Relaxed structures: CuAg5As2S8

Hydrostatic pressure was applied to CuAg5As2S8. The atoms and the lattice relaxed at each pressure.

CuAg5As2S8 (C2), relaxed in HSE06 (VASP):
{"group": "C2", "cell": {"a": 8.103, "b": 10.766, "c": 8.117, "beta": 90.07}, "sites": [["Ag", "2a", 0, 0.0091, 0], ["Ag", "2a", 0, 0.4986, 0], ["Ag", "2b", 0, 0.4903, 0.5], ["Ag", "4c", 0.238, 0.2507, 0.255], ["As", "4c", 0.2423, 0.7499, 0.2556], ["Cu", "2b", 0, 0.0022, 0.5], ["S", "4c", 0.0227, 0.6345, 0.2524], ["S", "4c", 0.0376, 0.1286, 0.7313], ["S", "4c", 0.2319, 0.8748, 0.4698], ["S", "4c", 0.2486, 0.8614, 0.0317]]}

CuAg5As2S8 (C2), at 0.5 GPa, relaxed in HSE06 (VASP):
{"group": "C2", "cell": {"a": 8.081, "b": 10.729, "c": 8.094, "beta": 90.07}, "sites": [["Ag", "2a", 0, 0.0094, 0], ["Ag", "2a", 0, 0.4984, 0], ["Ag", "2b", 0, 0.49, 0.5], ["Ag", "4c", 0.2375, 0.2507, 0.2551], ["As", "4c", 0.2421, 0.7499, 0.2555], ["Cu", "2b", 0, 0.0024, 0.5], ["S", "4c", 0.0219, 0.6343, 0.2525], ["S", "4c", 0.0375, 0.1285, 0.7314], ["S", "4c", 0.2317, 0.875, 0.4701], ["S", "4c", 0.2483, 0.8615, 0.0311]]}

CuAg5As2S8 (C2), at 0.5 GPa, relaxed in PBEsol (Quantum ESPRESSO):
{"group": "C2", "cell": {"a": 7.927, "b": 10.675, "c": 7.921, "beta": 90.06}, "sites": [["Ag", "2a", 0, 0.0082, 0], ["Ag", "2a", 0, 0.4985, 0], ["Ag", "2b", 0, 0.4909, 0.5], ["Ag", "4c", 0.2359, 0.2506, 0.2559], ["As", "4c", 0.2432, 0.7499, 0.2549], ["Cu", "2b", 0, 0.0014, 0.5], ["S", "4c", 0.0138, 0.6331, 0.2519], ["S", "4c", 0.0271, 0.1233, 0.731], ["S", "4c", 0.2311, 0.8788, 0.4793], ["S", "4c", 0.2483, 0.8648, 0.0213]]}

CuAg5As2S8 (C2), at 0.5 GPa, relaxed in r2SCAN (VASP):
{"group": "C2", "cell": {"a": 8.058, "b": 10.641, "c": 8.052, "beta": 90.06}, "sites": [["Ag", "2a", 0, 0.0104, 0], ["Ag", "2a", 0, 0.4979, 0], ["Ag", "2b", 0, 0.4875, 0.5], ["Ag", "4c", 0.234, 0.2509, 0.2565], ["As", "4c", 0.2405, 0.7499, 0.2551], ["Cu", "2b", 0, 0.0027, 0.5], ["S", "4c", 0.0176, 0.634, 0.2527], ["S", "4c", 0.0354, 0.1258, 0.7297], ["S", "4c", 0.2293, 0.8778, 0.473], ["S", "4c", 0.2478, 0.8623, 0.027]]}

CuAg5As2S8 (C2), at 1 GPa, relaxed in HSE06 (VASP):
{"group": "C2", "cell": {"a": 8.061, "b": 10.691, "c": 8.074, "beta": 90.08}, "sites": [["Ag", "2a", 0, 0.0098, 0], ["Ag", "2a", 0, 0.4982, 0], ["Ag", "2b", 0, 0.4897, 0.5], ["Ag", "4c", 0.2369, 0.2508, 0.2552], ["As", "4c", 0.2417, 0.7498, 0.2554], ["Cu", "2b", 0, 0.0024, 0.5], ["S", "4c", 0.0211, 0.6342, 0.2525], ["S", "4c", 0.0375, 0.1283, 0.7313], ["S", "4c", 0.2315, 0.8752, 0.4704], ["S", "4c", 0.248, 0.8616, 0.0306]]}

CuAg5As2S8 (C2), at 1 GPa, relaxed in PBEsol (Quantum ESPRESSO):
{"group": "C2", "cell": {"a": 7.913, "b": 10.642, "c": 7.906, "beta": 90.07}, "sites": [["Ag", "2a", 0, 0.0084, 0], ["Ag", "2a", 0, 0.4985, 0], ["Ag", "2b", 0, 0.4907, 0.5], ["Ag", "4c", 0.2352, 0.2507, 0.256], ["As", "4c", 0.2429, 0.7498, 0.2548], ["Cu", "2b", 0, 0.0014, 0.5], ["S", "4c", 0.0131, 0.6331, 0.252], ["S", "4c", 0.0273, 0.1231, 0.731], ["S", "4c", 0.2311, 0.8789, 0.4793], ["S", "4c", 0.2481, 0.8649, 0.0209]]}

CuAg5As2S8 (C2), at 1 GPa, relaxed in r2SCAN (VASP):
{"group": "C2", "cell": {"a": 8.042, "b": 10.602, "c": 8.034, "beta": 90.09}, "sites": [["Ag", "2a", 0, 0.0109, 0], ["Ag", "2a", 0, 0.4976, 0], ["Ag", "2b", 0, 0.4873, 0.5], ["Ag", "4c", 0.2334, 0.251, 0.2566], ["As", "4c", 0.2401, 0.7498, 0.255], ["Cu", "2b", 0, 0.0026, 0.5], ["S", "4c", 0.0168, 0.6339, 0.2527], ["S", "4c", 0.0355, 0.1257, 0.7297], ["S", "4c", 0.2292, 0.8779, 0.4731], ["S", "4c", 0.2475, 0.8625, 0.0266]]}

CuAg5As2S8 (C2), at 1.5 GPa, relaxed in HSE06 (VASP):
{"group": "C2", "cell": {"a": 8.043, "b": 10.653, "c": 8.054, "beta": 90.08}, "sites": [["Ag", "2a", 0, 0.0101, 0], ["Ag", "2a", 0, 0.498, 0], ["Ag", "2b", 0, 0.4894, 0.5], ["Ag", "4c", 0.2363, 0.2509, 0.2555], ["As", "4c", 0.2413, 0.7498, 0.2553], ["Cu", "2b", 0, 0.0026, 0.5], ["S", "4c", 0.0203, 0.6341, 0.2525], ["S", "4c", 0.0376, 0.1281, 0.7313], ["S", "4c", 0.2314, 0.8754, 0.4705], ["S", "4c", 0.2477, 0.8617, 0.0301]]}

CuAg5As2S8 (C2), at 1.5 GPa, relaxed in PBEsol (Quantum ESPRESSO):
{"group": "C2", "cell": {"a": 7.899, "b": 10.606, "c": 7.89, "beta": 90.07}, "sites": [["Ag", "2a", 0, 0.0086, 0], ["Ag", "2a", 0, 0.4983, 0], ["Ag", "2b", 0, 0.4905, 0.5], ["Ag", "4c", 0.2346, 0.2509, 0.2562], ["As", "4c", 0.2426, 0.7498, 0.2546], ["Cu", "2b", 0, 0.0013, 0.5], ["S", "4c", 0.0124, 0.6331, 0.252], ["S", "4c", 0.0276, 0.123, 0.731], ["S", "4c", 0.231, 0.879, 0.4793], ["S", "4c", 0.2479, 0.8649, 0.0205]]}

CuAg5As2S8 (C2), at 1.5 GPa, relaxed in r2SCAN (VASP):
{"group": "C2", "cell": {"a": 8.026, "b": 10.564, "c": 8.018, "beta": 90.12}, "sites": [["Ag", "2a", 0, 0.0114, 0], ["Ag", "2a", 0, 0.4974, 0], ["Ag", "2b", 0, 0.4872, 0.5], ["Ag", "4c", 0.2325, 0.2511, 0.2568], ["As", "4c", 0.2398, 0.7498, 0.2548], ["Cu", "2b", 0, 0.0023, 0.5], ["S", "4c", 0.016, 0.6339, 0.2526], ["S", "4c", 0.0359, 0.1255, 0.7296], ["S", "4c", 0.2292, 0.878, 0.4731], ["S", "4c", 0.2472, 0.8626, 0.0261]]}

CuAg5As2S8 (C2), at 2 GPa, relaxed in HSE06 (VASP):
{"group": "C2", "cell": {"a": 8.025, "b": 10.616, "c": 8.035, "beta": 90.1}, "sites": [["Ag", "2a", 0, 0.0105, 0], ["Ag", "2a", 0, 0.4977, 0], ["Ag", "2b", 0, 0.4891, 0.5], ["Ag", "4c", 0.2356, 0.251, 0.2556], ["As", "4c", 0.2409, 0.7498, 0.2552], ["Cu", "2b", 0, 0.0026, 0.5], ["S", "4c", 0.0196, 0.634, 0.2525], ["S", "4c", 0.0377, 0.1279, 0.7313], ["S", "4c", 0.2312, 0.8756, 0.4707], ["S", "4c", 0.2474, 0.8618, 0.0296]]}

CuAg5As2S8 (C2), at 2 GPa, relaxed in PBEsol (Quantum ESPRESSO):
{"group": "C2", "cell": {"a": 7.887, "b": 10.571, "c": 7.877, "beta": 90.08}, "sites": [["Ag", "2a", 0, 0.0088, 0], ["Ag", "2a", 0, 0.4983, 0], ["Ag", "2b", 0, 0.4903, 0.5], ["Ag", "4c", 0.2339, 0.251, 0.2565], ["As", "4c", 0.2423, 0.7497, 0.2544], ["Cu", "2b", 0, 0.0013, 0.5], ["S", "4c", 0.0118, 0.6331, 0.252], ["S", "4c", 0.0279, 0.1228, 0.731], ["S", "4c", 0.231, 0.8791, 0.4792], ["S", "4c", 0.2478, 0.865, 0.0202]]}

CuAg5As2S8 (C2), at 2 GPa, relaxed in r2SCAN (VASP):
{"group": "C2", "cell": {"a": 8.012, "b": 10.525, "c": 8.003, "beta": 90.15}, "sites": [["Ag", "2a", 0, 0.012, 0], ["Ag", "2a", 0, 0.497, 0], ["Ag", "2b", 0, 0.4869, 0.5], ["Ag", "4c", 0.2318, 0.2512, 0.2569], ["As", "4c", 0.2393, 0.7498, 0.2546], ["Cu", "2b", 0, 0.0023, 0.5], ["S", "4c", 0.0151, 0.6338, 0.2526], ["S", "4c", 0.0362, 0.1253, 0.7296], ["S", "4c", 0.2291, 0.8781, 0.4732], ["S", "4c", 0.2467, 0.8627, 0.0258]]}
